Relaxed surfaces of Mn2SiOs3 (I4/mmm)

Miller indices refer to the conventional cell with roughly a = 4.2 Å, c = 17.8 Å. A slab's termination, or an adsorbate's site, needn't be the most stable one. Unless it was free, the lattice is the bulk crystal's, which may come from another functional.

A (116) slab (20 Mn, 30 Os and 10 Si atoms, net moment 58.4 μB), relaxed in r2SCAN:
60
Lattice="5.9326 0 0 0 12.6039 0 0 0 22.8656" pbc="T T F"
Mn 0 2.185 7.016
Mn 2.966 10.518 7.032
Mn 2.966 2.078 7.075
Mn 2.966 6.396 7.098
Si 0 10.483 7.193
Si 0 6.313 7.332
Os 1.357 12.564 7.324
Os 4.576 12.564 7.324
Os 1.5 4.281 7.395
Os 4.432 4.281 7.395
Os 1.418 8.44 7.385
Os 4.515 8.44 7.385
Mn 2.966 0.049 9.255
Os 1.466 2.171 9.324
Os 4.466 2.171 9.324
Mn 0 4.261 9.34
Si 2.966 8.425 9.302
Os 1.496 10.517 9.32
Os 4.437 10.517 9.32
Mn 0 0.032 9.367
Si 2.966 4.257 9.354
Os 1.497 6.35 9.411
Os 4.435 6.35 9.411
Mn 0 8.438 9.388
Os 1.511 0.073 11.445
Os 4.422 0.073 11.445
Mn 2.966 2.147 11.364
Si 0 2.154 11.4
Os 1.49 4.246 11.433
Os 4.443 4.246 11.433
Os 1.511 8.418 11.42
Os 4.422 8.418 11.42
Mn 0 10.548 11.433
Mn 2.966 10.548 11.433
Si 0 6.337 11.465
Mn 2.966 6.344 11.501
Mn 0 0.053 13.478
Os 1.497 2.141 13.455
Os 4.435 2.141 13.455
Mn 0 4.23 13.526
Si 2.966 4.234 13.512
Os 1.466 6.32 13.541
Os 4.466 6.32 13.541
Mn 0 8.459 13.498
Os 1.496 10.578 13.545
Os 4.437 10.578 13.545
Si 2.966 0.066 13.563
Mn 2.966 8.442 13.611
Os 1.418 0.051 15.48
Os 4.515 0.051 15.48
Si 0 2.178 15.534
Os 1.5 4.211 15.47
Os 4.432 4.211 15.47
Os 1.357 8.531 15.542
Os 4.576 8.531 15.542
Si 0 10.612 15.673
Mn 2.966 2.096 15.767
Mn 0 6.306 15.85
Mn 2.966 6.413 15.791
Mn 2.966 10.578 15.834

A (100) slab (20 Mn, 30 Os and 10 Si atoms, net moment 57.4 μB), relaxed in r2SCAN:
60
Lattice="4.195 0 0 0 17.8514 0 0 0 22.77" pbc="T T F"
Mn 0 0 7.028
Mn 0 5.906 7.02
Mn 0 8.926 7.028
Mn 0 11.945 7.02
Si 0 3.014 7.187
Si 0 14.837 7.187
Os 2.097 1.591 7.289
Os 2.097 4.401 7.333
Os 2.097 13.451 7.333
Os 2.097 16.26 7.289
Os 2.097 7.379 7.388
Os 2.097 10.473 7.388
Mn 2.097 0 9.221
Os 0 1.509 9.303
Mn 2.097 2.963 9.312
Os 0 4.455 9.325
Si 2.097 5.892 9.306
Os 0 7.396 9.273
Mn 2.097 8.926 9.319
Os 0 10.455 9.273
Si 2.097 11.959 9.306
Os 0 13.397 9.325
Mn 2.097 14.889 9.312
Os 0 16.342 9.303
Mn 0 0 11.385
Os 2.097 1.492 11.385
Si 0 2.974 11.385
Os 2.097 4.463 11.385
Mn 0 5.959 11.385
Os 2.097 7.377 11.385
Mn 0 8.926 11.385
Os 2.097 10.475 11.385
Mn 0 11.892 11.385
Os 2.097 13.388 11.385
Si 0 14.877 11.385
Os 2.097 16.359 11.385
Os 0 4.455 13.445
Os 0 13.397 13.445
Mn 2.097 0 13.549
Os 0 1.509 13.467
Mn 2.097 2.963 13.458
Si 2.097 5.892 13.464
Os 0 7.396 13.497
Mn 2.097 8.926 13.451
Os 0 10.455 13.497
Si 2.097 11.959 13.464
Mn 2.097 14.889 13.458
Os 0 16.342 13.467
Os 2.097 4.401 15.437
Os 2.097 7.379 15.382
Os 2.097 10.473 15.382
Os 2.097 13.451 15.437
Os 2.097 1.591 15.481
Os 2.097 16.26 15.481
Si 0 3.014 15.583
Si 0 14.837 15.583
Mn 0 0 15.742
Mn 0 5.906 15.75
Mn 0 8.926 15.742
Mn 0 11.945 15.75

A (101) slab (24 Mn, 36 Os and 12 Si atoms, net moment 69.5 μB), relaxed in r2SCAN:
72
Lattice="8.39 0 0 -2.0975 9.1689 0 0 0 26.6312" pbc="T T F"
Mn -0.008 8.722 7.18
Mn 6.284 2.624 7.72
Os 0.034 1.139 7.84
Os 4.159 1.122 7.838
Mn 2.104 2.58 7.755
Os -0.004 3.952 8.401
Os 4.197 3.969 8.395
Si 2.071 5.303 8.531
Si 6.317 5.308 8.53
Os -0.002 6.654 8.906
Os 4.195 6.594 8.966
Mn 2.118 8.13 9.073
Mn 6.272 8.137 9.072
Os 6.292 0.572 9.447
Os 2.098 0.562 9.555
Si -0.003 2.021 10.033
Si 4.198 2.027 10.021
Os 2.098 3.394 10.305
Os 6.291 3.405 10.308
Mn -0.001 4.84 10.665
Mn 4.196 4.843 10.665
Os 2.094 6.247 10.957
Os 6.296 6.25 10.956
Mn 0 7.742 11.201
Mn 4.195 7.768 11.182
Os 0.005 0.038 11.602
Os 4.19 0.038 11.597
Mn 2.097 1.445 11.925
Mn 6.293 1.435 11.88
Os -0.002 2.912 12.347
Os 4.197 2.904 12.34
Si 6.294 4.362 12.649
Si 2.096 4.36 12.652
Os 0.001 5.783 13.017
Os 4.194 5.788 13.01
Mn 2.097 7.25 13.316
Mn 6.292 7.25 13.316
Os 0.001 8.711 13.622
Os 4.194 8.717 13.615
Si -0.001 0.968 13.982
Si 4.196 0.97 13.98
Os 2.096 2.426 14.291
Os 6.294 2.419 14.284
Mn 4.196 3.885 14.706
Mn 0 3.896 14.751
Os 2.103 5.292 15.034
Os 6.287 5.292 15.029
Mn 0 6.731 15.45
Mn 4.195 6.758 15.43
Os 6.289 8.249 15.675
Os 2.101 8.253 15.674
Mn 2.097 0.487 15.966
Mn 6.293 0.49 15.966
Os 0.002 1.925 16.323
Os 4.194 1.936 16.326
Si 2.094 3.303 16.611
Si 6.295 3.31 16.598
Os 4.194 4.768 17.076
Os 0 4.758 17.184
Mn 2.077 6.369 17.558
Mn 6.313 6.362 17.559
Os 4.197 7.845 17.726
Os 0 7.906 17.665
Si 4.222 0.028 18.101
Si 8.365 0.022 18.102
Os 2.095 1.361 18.237
Os 6.297 1.378 18.23
Os 2.134 4.208 18.794
Os 6.258 4.192 18.791
Mn 0.008 2.706 18.912
Mn 4.188 2.75 18.877
Mn 4.203 5.777 19.451

A (001) slab (8 Mn, 12 Os and 4 Si atoms, net moment 24.2 μB), relaxed in r2SCAN with the first 12 atoms held:
24
Lattice="4.195 0 0 0 4.195 0 0 0 30.7957" pbc="T T F"
Os 2.097 0 11.587
Os 0 2.097 11.587
Mn 0 0 13.134
Mn 2.097 2.097 13.134
Os 2.097 0 14.68
Os 0 2.097 14.68
Si 0 0 16.125
Mn 2.097 2.097 16.116
Os 2.097 0 17.596
Os 0 2.097 17.596
Mn 0 0 19.077
Si 2.097 2.097 19.067
Mn 0 0 7.064
Si 2.097 2.097 7.408
Os 2.097 0 8.679
Os 0 2.097 8.679
Si 0 0 10.118
Mn 2.097 2.097 10.167
Os 2.097 0 20.494
Os 0 2.097 20.494
Mn 0 0 22.065
Mn 2.097 2.097 22.072
Os 2.097 0 23.394
Os 0 2.097 23.394

A (116) slab with N added as an adsorbate (40 Mn, 1 N, 60 Os and 20 Si atoms, net moment 116.2 μB), relaxed in r2SCAN with the first 72 atoms held:
121
Lattice="11.8652 0 0 0 12.6039 0 0 0 22.8656" pbc="T T F"
Mn 2.966 2.078 5.825
Mn 8.899 2.078 5.825
Mn 0 2.185 5.766
Mn 5.933 2.185 5.766
Mn 2.966 6.396 5.848
Mn 8.899 6.396 5.848
Mn 2.966 10.518 5.782
Mn 8.899 10.518 5.782
Si 0 10.483 5.943
Si 5.933 10.483 5.943
Os 1.5 4.281 6.145
Os 4.432 4.281 6.145
Os 7.433 4.281 6.145
Os 10.365 4.281 6.145
Si 0 6.313 6.082
Si 5.933 6.313 6.082
Os 1.418 8.44 6.135
Os 4.515 8.44 6.135
Os 7.35 8.44 6.135
Os 10.447 8.44 6.135
Os 1.357 12.564 6.074
Os 4.576 12.564 6.074
Os 7.289 12.564 6.074
Os 10.509 12.564 6.074
Mn 2.966 0.049 8.005
Mn 8.899 0.049 8.005
Mn 0 0.032 8.117
Mn 5.933 0.032 8.117
Os 1.466 2.171 8.074
Os 4.466 2.171 8.074
Os 7.399 2.171 8.074
Os 10.399 2.171 8.074
Mn 0 4.261 8.09
Si 2.966 4.257 8.104
Mn 5.933 4.261 8.09
Si 8.899 4.257 8.104
Mn 0 8.438 8.138
Si 2.966 8.425 8.052
Mn 5.933 8.438 8.138
Si 8.899 8.425 8.052
Os 1.496 10.517 8.07
Os 4.437 10.517 8.07
Os 7.428 10.517 8.07
Os 10.37 10.517 8.07
Os 1.497 6.35 8.161
Os 4.435 6.35 8.161
Os 7.43 6.35 8.161
Os 10.368 6.35 8.161
Mn 2.966 2.147 10.114
Mn 8.899 2.147 10.114
Os 1.511 0.073 10.195
Os 4.422 0.073 10.195
Os 7.443 0.073 10.195
Os 10.354 0.073 10.195
Si 0 2.154 10.15
Si 5.933 2.154 10.15
Os 1.49 4.246 10.183
Os 4.443 4.246 10.183
Os 7.423 4.246 10.183
Os 10.375 4.246 10.183
Si 0 6.337 10.215
Si 5.933 6.337 10.215
Os 1.511 8.418 10.17
Os 4.422 8.418 10.17
Os 7.443 8.418 10.17
Os 10.354 8.418 10.17
Mn 0 10.548 10.183
Mn 2.966 10.548 10.183
Mn 5.933 10.548 10.183
Mn 8.899 10.548 10.183
Mn 2.966 6.344 10.251
Mn 8.899 6.344 10.251
Mn 0.004 0.057 12.227
Mn 5.931 0.052 12.226
Os 1.499 2.143 12.202
Os 4.43 2.147 12.207
Os 7.43 2.141 12.202
Os 10.367 2.138 12.201
Mn 0.002 8.458 12.248
Si 2.974 0.062 12.31
Si 8.898 0.065 12.323
Si 2.978 4.227 12.279
Mn 5.932 4.233 12.296
Si 8.903 4.234 12.251
Mn 11.863 4.228 12.266
Os 1.474 6.316 12.298
Os 4.46 6.322 12.271
Os 7.398 6.323 12.299
Os 10.401 6.32 12.288
Mn 2.959 8.44 12.348
Mn 5.94 8.46 12.253
Os 1.495 10.582 12.291
Os 4.436 10.569 12.301
Os 7.429 10.58 12.296
Os 10.374 10.583 12.293
Mn 8.905 8.448 12.359
Os 1.429 0.061 14.226
Os 4.517 0.053 14.231
Os 7.339 0.052 14.233
Os 10.465 0.058 14.232
Os 1.462 4.218 14.21
Os 7.475 4.217 14.212
Os 10.368 4.214 14.215
Si 5.929 2.195 14.265
Si 11.859 2.178 14.282
Os 4.447 4.272 14.284
Os 1.367 8.518 14.289
Os 4.542 8.539 14.267
Os 7.308 8.528 14.292
Os 10.518 8.547 14.292
Si 0.017 10.62 14.423
Si 5.923 10.6 14.413
Mn 2.979 2.124 14.501
Mn 8.911 2.089 14.516
Mn 11.836 6.318 14.603
Mn 2.877 6.436 14.596
Mn 8.928 6.426 14.553
Mn 2.952 10.581 14.583
Mn 8.909 10.595 14.587
Mn 6.061 6.344 14.656
N 4.438 5.828 15.417

A (116) slab with N added as an adsorbate (40 Mn, 1 N, 60 Os and 20 Si atoms, net moment 117 μB), relaxed in r2SCAN with the first 72 atoms held:
121
Lattice="11.8652 0 0 0 12.6039 0 0 0 22.8656" pbc="T T F"
Mn 2.966 2.078 5.825
Mn 8.899 2.078 5.825
Mn 0 2.185 5.766
Mn 5.933 2.185 5.766
Mn 2.966 6.396 5.848
Mn 8.899 6.396 5.848
Mn 2.966 10.518 5.782
Mn 8.899 10.518 5.782
Si 0 10.483 5.943
Si 5.933 10.483 5.943
Os 1.5 4.281 6.145
Os 4.432 4.281 6.145
Os 7.433 4.281 6.145
Os 10.365 4.281 6.145
Si 0 6.313 6.082
Si 5.933 6.313 6.082
Os 1.418 8.44 6.135
Os 4.515 8.44 6.135
Os 7.35 8.44 6.135
Os 10.447 8.44 6.135
Os 1.357 12.564 6.074
Os 4.576 12.564 6.074
Os 7.289 12.564 6.074
Os 10.509 12.564 6.074
Mn 2.966 0.049 8.005
Mn 8.899 0.049 8.005
Mn 0 0.032 8.117
Mn 5.933 0.032 8.117
Os 1.466 2.171 8.074
Os 4.466 2.171 8.074
Os 7.399 2.171 8.074
Os 10.399 2.171 8.074
Mn 0 4.261 8.09
Si 2.966 4.257 8.104
Mn 5.933 4.261 8.09
Si 8.899 4.257 8.104
Mn 0 8.438 8.138
Si 2.966 8.425 8.052
Mn 5.933 8.438 8.138
Si 8.899 8.425 8.052
Os 1.496 10.517 8.07
Os 4.437 10.517 8.07
Os 7.428 10.517 8.07
Os 10.37 10.517 8.07
Os 1.497 6.35 8.161
Os 4.435 6.35 8.161
Os 7.43 6.35 8.161
Os 10.368 6.35 8.161
Mn 2.966 2.147 10.114
Mn 8.899 2.147 10.114
Os 1.511 0.073 10.195
Os 4.422 0.073 10.195
Os 7.443 0.073 10.195
Os 10.354 0.073 10.195
Si 0 2.154 10.15
Si 5.933 2.154 10.15
Os 1.49 4.246 10.183
Os 4.443 4.246 10.183
Os 7.423 4.246 10.183
Os 10.375 4.246 10.183
Si 0 6.337 10.215
Si 5.933 6.337 10.215
Os 1.511 8.418 10.17
Os 4.422 8.418 10.17
Os 7.443 8.418 10.17
Os 10.354 8.418 10.17
Mn 0 10.548 10.183
Mn 2.966 10.548 10.183
Mn 5.933 10.548 10.183
Mn 8.899 10.548 10.183
Mn 2.966 6.344 10.251
Mn 8.899 6.344 10.251
Mn 0 0.057 12.23
Mn 5.933 0.055 12.225
Os 1.501 2.139 12.202
Os 4.432 2.137 12.199
Os 7.433 2.137 12.199
Os 10.364 2.139 12.202
Mn 5.933 8.455 12.245
Si 2.966 0.057 12.31
Si 8.899 0.057 12.31
Mn 0 4.219 12.268
Si 2.97 4.231 12.257
Mn 5.933 4.222 12.268
Si 8.895 4.231 12.257
Os 1.464 6.311 12.293
Os 4.47 6.314 12.287
Os 7.395 6.314 12.287
Os 10.402 6.311 12.293
Mn 0 8.458 12.286
Os 1.506 10.565 12.301
Os 4.439 10.581 12.294
Os 7.426 10.581 12.294
Os 10.359 10.565 12.301
Mn 2.974 8.429 12.356
Mn 8.891 8.429 12.356
Os 1.446 0.078 14.231
Os 4.524 0.069 14.228
Os 7.341 0.069 14.228
Os 10.42 0.078 14.231
Os 1.501 4.212 14.21
Os 4.443 4.219 14.217
Os 7.422 4.219 14.217
Os 10.364 4.212 14.21
Si 0 2.163 14.281
Si 5.933 2.187 14.278
Os 4.574 8.54 14.288
Os 7.291 8.54 14.288
Si 0 10.707 14.337
Os 1.394 8.585 14.377
Os 10.471 8.585 14.377
Si 5.933 10.62 14.423
Mn 2.982 2.109 14.514
Mn 8.883 2.109 14.514
Mn 3.015 6.395 14.549
Mn 8.851 6.395 14.549
Mn 0 6.242 14.572
Mn 5.933 6.32 14.605
Mn 3.004 10.604 14.595
Mn 8.862 10.604 14.595
N 0 7.816 15.489

A (116) slab with O added as an adsorbate (40 Mn, 1 O, 60 Os and 20 Si atoms, net moment 116.6 μB), relaxed in r2SCAN with the first 72 atoms held:
121
Lattice="11.8652 0 0 0 12.6039 0 0 0 22.8656" pbc="T T F"
Mn 2.966 2.078 5.825
Mn 8.899 2.078 5.825
Mn 0 2.185 5.766
Mn 5.933 2.185 5.766
Mn 2.966 6.396 5.848
Mn 8.899 6.396 5.848
Mn 2.966 10.518 5.782
Mn 8.899 10.518 5.782
Si 0 10.483 5.943
Si 5.933 10.483 5.943
Os 1.5 4.281 6.145
Os 4.432 4.281 6.145
Os 7.433 4.281 6.145
Os 10.365 4.281 6.145
Si 0 6.313 6.082
Si 5.933 6.313 6.082
Os 1.418 8.44 6.135
Os 4.515 8.44 6.135
Os 7.35 8.44 6.135
Os 10.447 8.44 6.135
Os 1.357 12.564 6.074
Os 4.576 12.564 6.074
Os 7.289 12.564 6.074
Os 10.509 12.564 6.074
Mn 2.966 0.049 8.005
Mn 8.899 0.049 8.005
Mn 0 0.032 8.117
Mn 5.933 0.032 8.117
Os 1.466 2.171 8.074
Os 4.466 2.171 8.074
Os 7.399 2.171 8.074
Os 10.399 2.171 8.074
Mn 0 4.261 8.09
Si 2.966 4.257 8.104
Mn 5.933 4.261 8.09
Si 8.899 4.257 8.104
Mn 0 8.438 8.138
Si 2.966 8.425 8.052
Mn 5.933 8.438 8.138
Si 8.899 8.425 8.052
Os 1.496 10.517 8.07
Os 4.437 10.517 8.07
Os 7.428 10.517 8.07
Os 10.37 10.517 8.07
Os 1.497 6.35 8.161
Os 4.435 6.35 8.161
Os 7.43 6.35 8.161
Os 10.368 6.35 8.161
Mn 2.966 2.147 10.114
Mn 8.899 2.147 10.114
Os 1.511 0.073 10.195
Os 4.422 0.073 10.195
Os 7.443 0.073 10.195
Os 10.354 0.073 10.195
Si 0 2.154 10.15
Si 5.933 2.154 10.15
Os 1.49 4.246 10.183
Os 4.443 4.246 10.183
Os 7.423 4.246 10.183
Os 10.375 4.246 10.183
Si 0 6.337 10.215
Si 5.933 6.337 10.215
Os 1.511 8.418 10.17
Os 4.422 8.418 10.17
Os 7.443 8.418 10.17
Os 10.354 8.418 10.17
Mn 0 10.548 10.183
Mn 2.966 10.548 10.183
Mn 5.933 10.548 10.183
Mn 8.899 10.548 10.183
Mn 2.966 6.344 10.251
Mn 8.899 6.344 10.251
Mn -0.001 0.059 12.226
Mn 5.935 0.055 12.225
Os 1.497 2.144 12.205
Os 4.436 2.137 12.202
Os 7.43 2.143 12.203
Os 10.363 2.141 12.205
Mn 5.933 8.457 12.24
Si 2.963 0.067 12.314
Si 8.899 0.063 12.316
Si 2.972 4.237 12.257
Mn 5.927 4.231 12.277
Si 8.898 4.234 12.261
Mn 11.861 4.228 12.267
Os 1.471 6.312 12.277
Os 4.45 6.328 12.31
Os 7.398 6.315 12.29
Os 10.407 6.323 12.313
Mn 8.892 8.44 12.337
Mn 0.008 8.46 12.272
Os 1.496 10.584 12.295
Os 4.443 10.577 12.292
Os 7.427 10.579 12.289
Os 10.365 10.576 12.292
Mn 2.95 8.452 12.379
Os 4.519 0.045 14.226
Os 10.451 0.049 14.232
Os 1.412 0.054 14.231
Os 7.345 0.058 14.228
Os 1.496 4.162 14.196
Os 4.429 4.203 14.222
Os 7.433 4.207 14.22
Os 10.376 4.229 14.222
Si 5.93 2.177 14.283
Si 11.843 2.173 14.293
Os 1.38 8.523 14.335
Os 4.6 8.522 14.281
Os 7.303 8.523 14.278
Os 10.439 8.526 14.267
Si 0.013 10.584 14.372
Si 5.948 10.61 14.421
Mn 2.982 2.086 14.521
Mn 8.907 2.097 14.523
Mn 8.881 6.401 14.547
Mn 5.945 6.298 14.606
Mn 11.86 6.298 14.639
Mn 3.008 6.389 14.587
Mn 2.979 10.572 14.562
Mn 8.876 10.59 14.582
O 1.508 7.004 15.6

A (116) slab with O added as an adsorbate (40 Mn, 1 O, 60 Os and 20 Si atoms, net moment 116.7 μB), relaxed in r2SCAN with the first 72 atoms held:
121
Lattice="11.8652 0 0 0 12.6039 0 0 0 22.8656" pbc="T T F"
Mn 2.966 2.078 5.825
Mn 8.899 2.078 5.825
Mn 0 2.185 5.766
Mn 5.933 2.185 5.766
Mn 2.966 6.396 5.848
Mn 8.899 6.396 5.848
Mn 2.966 10.518 5.782
Mn 8.899 10.518 5.782
Si 0 10.483 5.943
Si 5.933 10.483 5.943
Os 1.5 4.281 6.145
Os 4.432 4.281 6.145
Os 7.433 4.281 6.145
Os 10.365 4.281 6.145
Si 0 6.313 6.082
Si 5.933 6.313 6.082
Os 1.418 8.44 6.135
Os 4.515 8.44 6.135
Os 7.35 8.44 6.135
Os 10.447 8.44 6.135
Os 1.357 12.564 6.074
Os 4.576 12.564 6.074
Os 7.289 12.564 6.074
Os 10.509 12.564 6.074
Mn 2.966 0.049 8.005
Mn 8.899 0.049 8.005
Mn 0 0.032 8.117
Mn 5.933 0.032 8.117
Os 1.466 2.171 8.074
Os 4.466 2.171 8.074
Os 7.399 2.171 8.074
Os 10.399 2.171 8.074
Mn 0 4.261 8.09
Si 2.966 4.257 8.104
Mn 5.933 4.261 8.09
Si 8.899 4.257 8.104
Mn 0 8.438 8.138
Si 2.966 8.425 8.052
Mn 5.933 8.438 8.138
Si 8.899 8.425 8.052
Os 1.496 10.517 8.07
Os 4.437 10.517 8.07
Os 7.428 10.517 8.07
Os 10.37 10.517 8.07
Os 1.497 6.35 8.161
Os 4.435 6.35 8.161
Os 7.43 6.35 8.161
Os 10.368 6.35 8.161
Mn 2.966 2.147 10.114
Mn 8.899 2.147 10.114
Os 1.511 0.073 10.195
Os 4.422 0.073 10.195
Os 7.443 0.073 10.195
Os 10.354 0.073 10.195
Si 0 2.154 10.15
Si 5.933 2.154 10.15
Os 1.49 4.246 10.183
Os 4.443 4.246 10.183
Os 7.423 4.246 10.183
Os 10.375 4.246 10.183
Si 0 6.337 10.215
Si 5.933 6.337 10.215
Os 1.511 8.418 10.17
Os 4.422 8.418 10.17
Os 7.443 8.418 10.17
Os 10.354 8.418 10.17
Mn 0 10.548 10.183
Mn 2.966 10.548 10.183
Mn 5.933 10.548 10.183
Mn 8.899 10.548 10.183
Mn 2.966 6.344 10.251
Mn 8.899 6.344 10.251
Mn 0 0.058 12.226
Mn 5.931 0.058 12.227
Os 1.495 2.144 12.2
Os 7.431 2.147 12.202
Os 10.368 2.144 12.199
Os 4.431 2.15 12.209
Mn 5.938 8.466 12.246
Si 2.972 0.068 12.31
Si 8.9 0.069 12.317
Si 2.98 4.227 12.287
Mn 5.93 4.23 12.287
Si 8.904 4.241 12.253
Mn 11.863 4.235 12.264
Os 1.485 6.319 12.31
Os 4.461 6.322 12.276
Os 7.391 6.324 12.309
Os 10.403 6.325 12.288
Mn 2.965 8.449 12.344
Mn 0.007 8.46 12.251
Os 1.495 10.586 12.293
Os 4.436 10.58 12.298
Os 7.431 10.585 12.296
Os 10.373 10.582 12.294
Mn 8.902 8.448 12.363
Os 1.421 0.068 14.226
Os 4.517 0.065 14.232
Os 7.349 0.06 14.231
Os 10.456 0.055 14.229
Os 1.453 4.214 14.211
Os 7.465 4.223 14.208
Os 10.37 4.222 14.216
Si 5.928 2.197 14.263
Si 11.85 2.179 14.283
Os 4.449 4.23 14.259
Os 1.384 8.518 14.29
Os 7.288 8.527 14.288
Os 10.521 8.546 14.293
Os 4.546 8.582 14.262
Si 0.018 10.615 14.42
Si 5.941 10.624 14.419
Mn 2.96 2.122 14.491
Mn 8.914 2.099 14.514
Mn 8.914 6.431 14.549
Mn 5.976 6.342 14.645
Mn 11.845 6.324 14.605
Mn 2.942 6.41 14.584
Mn 2.947 10.596 14.589
Mn 8.903 10.586 14.584
O 4.422 5.726 15.585

A (116) slab (40 Mn, 60 Os and 20 Si atoms, net moment 117 μB), relaxed in r2SCAN with the first 72 atoms held:
120
Lattice="11.8652 0 0 0 12.6039 0 0 0 22.8656" pbc="T T F"
Mn 2.966 2.078 5.825
Mn 8.899 2.078 5.825
Mn 0 2.185 5.766
Mn 5.933 2.185 5.766
Mn 2.966 6.396 5.848
Mn 8.899 6.396 5.848
Mn 2.966 10.518 5.782
Mn 8.899 10.518 5.782
Si 0 10.483 5.943
Si 5.933 10.483 5.943
Os 1.5 4.281 6.145
Os 4.432 4.281 6.145
Os 7.433 4.281 6.145
Os 10.365 4.281 6.145
Si 0 6.313 6.082
Si 5.933 6.313 6.082
Os 1.418 8.44 6.135
Os 4.515 8.44 6.135
Os 7.35 8.44 6.135
Os 10.447 8.44 6.135
Os 1.357 12.564 6.074
Os 4.576 12.564 6.074
Os 7.289 12.564 6.074
Os 10.509 12.564 6.074
Mn 2.966 0.049 8.005
Mn 8.899 0.049 8.005
Mn 0 0.032 8.117
Mn 5.933 0.032 8.117
Os 1.466 2.171 8.074
Os 4.466 2.171 8.074
Os 7.399 2.171 8.074
Os 10.399 2.171 8.074
Mn 0 4.261 8.09
Si 2.966 4.257 8.104
Mn 5.933 4.261 8.09
Si 8.899 4.257 8.104
Mn 0 8.438 8.138
Si 2.966 8.425 8.052
Mn 5.933 8.438 8.138
Si 8.899 8.425 8.052
Os 1.496 10.517 8.07
Os 4.437 10.517 8.07
Os 7.428 10.517 8.07
Os 10.37 10.517 8.07
Os 1.497 6.35 8.161
Os 4.435 6.35 8.161
Os 7.43 6.35 8.161
Os 10.368 6.35 8.161
Mn 2.966 2.147 10.114
Mn 8.899 2.147 10.114
Os 1.511 0.073 10.195
Os 4.422 0.073 10.195
Os 7.443 0.073 10.195
Os 10.354 0.073 10.195
Si 0 2.154 10.15
Si 5.933 2.154 10.15
Os 1.49 4.246 10.183
Os 4.443 4.246 10.183
Os 7.423 4.246 10.183
Os 10.375 4.246 10.183
Si 0 6.337 10.215
Si 5.933 6.337 10.215
Os 1.511 8.418 10.17
Os 4.422 8.418 10.17
Os 7.443 8.418 10.17
Os 10.354 8.418 10.17
Mn 0 10.548 10.183
Mn 2.966 10.548 10.183
Mn 5.933 10.548 10.183
Mn 8.899 10.548 10.183
Mn 2.966 6.344 10.251
Mn 8.899 6.344 10.251
Mn 0 0.051 12.227
Mn 5.933 0.05 12.226
Os 1.497 2.138 12.204
Os 4.435 2.138 12.204
Os 7.43 2.139 12.204
Os 10.367 2.139 12.205
Mn 0.001 8.456 12.248
Mn 5.931 8.456 12.248
Si 2.966 0.063 12.316
Si 8.899 0.062 12.316
Mn 0 4.227 12.275
Si 2.966 4.231 12.264
Mn 5.932 4.228 12.275
Si 8.897 4.233 12.262
Os 1.467 6.316 12.292
Os 4.465 6.317 12.292
Os 7.399 6.318 12.292
Os 10.398 6.317 12.292
Os 1.496 10.576 12.297
Os 4.436 10.575 12.296
Os 7.428 10.574 12.296
Os 10.371 10.575 12.297
Mn 2.965 8.44 12.358
Mn 8.9 8.44 12.359
Os 1.412 0.047 14.23
Os 4.521 0.047 14.229
Os 7.345 0.047 14.229
Os 10.453 0.048 14.229
Os 1.497 4.206 14.22
Os 4.436 4.207 14.221
Os 7.429 4.208 14.22
Os 10.367 4.208 14.219
Si 0.001 2.178 14.284
Si 5.934 2.176 14.284
Os 1.36 8.526 14.29
Os 4.572 8.526 14.29
Os 7.29 8.526 14.289
Os 10.507 8.526 14.29
Si 5.932 10.603 14.423
Si 11.864 10.603 14.427
Mn 2.967 2.089 14.517
Mn 8.898 2.09 14.517
Mn 2.967 6.406 14.54
Mn 8.898 6.406 14.538
Mn -0.001 6.306 14.598
Mn 5.931 6.305 14.599
Mn 2.967 10.577 14.586
Mn 8.898 10.576 14.586
